Relaxed crystal structures

GeI2 (P63mc), relaxed in r2SCAN+rVV10:
{"group": "P6_3mc", "cell": {"a": 4.22, "c": 13.829}, "sites": [["Ge", "2b", "1/3", "2/3", 0], ["I", "2a", 0, 0, 0.1266], ["I", "2b", "1/3", "2/3", 0.3734]]}

GeI4 (I-43m), relaxed in r2SCAN+rVV10:
{"group": "I-43m", "cell": {"a": 7.902}, "sites": [["Ge", "2a", 0, 0, 0], ["I", "8c", 0.1838, 0.1838, 0.1838]]}

Ge2RuI6 (R-3), relaxed in r2SCAN+rVV10:
{"group": "R-3", "cell": {"a": 7.238, "c": 19.856}, "sites": [["Ru", "3a", 0, 0, 0], ["Ge", "6c", 0, 0, 0.333], ["I", "18f", 0.2895, -0.0255, 0.0811]]}

Ge2RuI6 (C2/m), relaxed in r2SCAN+rVV10:
{"group": "C2/m", "cell": {"a": 13.893, "b": 4.031, "c": 11.311, "beta": 105.75}, "sites": [["Ru", "2a", 0, 0, 0], ["Ge", "4i", 0.0104, 0, 0.7925], ["I", "4i", 0.6339, 0, 0.0709], ["I", "4i", 0.6207, 0, 0.7217], ["I", "4i", 0.8649, 0, 0.5979]]}

PtGe2I6 (Fdd2), relaxed in r2SCAN+rVV10:
{"group": "Fdd2", "cell": {"a": 15.037, "b": 9.813, "c": 21.618}, "sites": [["Pt", "8a", 0, 0, 0], ["Ge", "16b", 0.1183, 0.0008, 0.0756], ["I", "16b", 0.1341, -0.0493, -0.0812], ["I", "16b", 0.1246, -0.2195, 0.1356], ["I", "16b", 0.2802, 0.0444, 0.0459]]}

FeGe2I6 (C2/m), relaxed in r2SCAN+rVV10:
{"group": "C2/m", "cell": {"a": 14.163, "b": 4.036, "c": 11.631, "beta": 104.82}, "sites": [["Fe", "2a", 0, 0, 0], ["Ge", "4i", 0.0082, 0, 0.7813], ["I", "4i", 0.6378, 0, 0.074], ["I", "4i", 0.6174, 0, 0.7132], ["I", "4i", 0.8625, 0, 0.5979]]}

Ge2OsI6 (C2/m), relaxed in r2SCAN+rVV10:
{"group": "C2/m", "cell": {"a": 13.873, "b": 4.054, "c": 11.283, "beta": 106.1}, "sites": [["Os", "2a", 0, 0, 0], ["Ge", "4i", 0.012, 0, 0.7929], ["I", "4i", 0.6338, 0, 0.0699], ["I", "4i", 0.6219, 0, 0.7228], ["I", "4i", 0.8656, 0, 0.5975]]}

Ge2RuI6 (C2/m), relaxed in r2SCAN:
{"group": "C2/m", "cell": {"a": 14.464, "b": 4.061, "c": 11.575, "beta": 106.34}, "sites": [["Ru", "2a", 0, 0, 0], ["Ge", "4i", 0.0054, 0, 0.7945], ["I", "4i", 0.6292, 0, 0.068], ["I", "4i", 0.6102, 0, 0.723], ["I", "4i", 0.8618, 0, 0.606]]}

Ge2RuI6 (C2/m), relaxed in r2SCAN+rVV10:
{"group": "C2/m", "cell": {"a": 13.862, "b": 4.065, "c": 22.176, "beta": 104.91}, "sites": [["Ru", "4i", 0.2857, 0, 0.2495], ["Ge", "4i", 0.7596, 0, 0.0821], ["Ge", "4i", 0.3835, 0, 0.3516], ["I", "4i", 0.3899, 0, 0.0449], ["I", "4i", 0.1469, 0, 0.1336], ["I", "4i", 0.8884, 0, 0.212], ["I", "4i", 0.6806, 0, 0.2834], ["I", "4i", 0.0248, 0, 0.3868], ["I", "4i", 0.3241, 0, 0.4511]]}

Ge2RuI6 (P2/m), relaxed in r2SCAN+rVV10:
{"group": "P2/m", "cell": {"a": 7.297, "b": 4.04, "c": 11.026, "beta": 106.28}, "sites": [["Ru", "1a", 0, 0, 0], ["Ge", "2m", -0.0102, 0, 0.2144], ["I", "2n", 0.2552, 0.5, 0.0345], ["I", "2n", 0.1865, 0.5, 0.3732], ["I", "2m", 0.6869, 0, 0.2879]]}
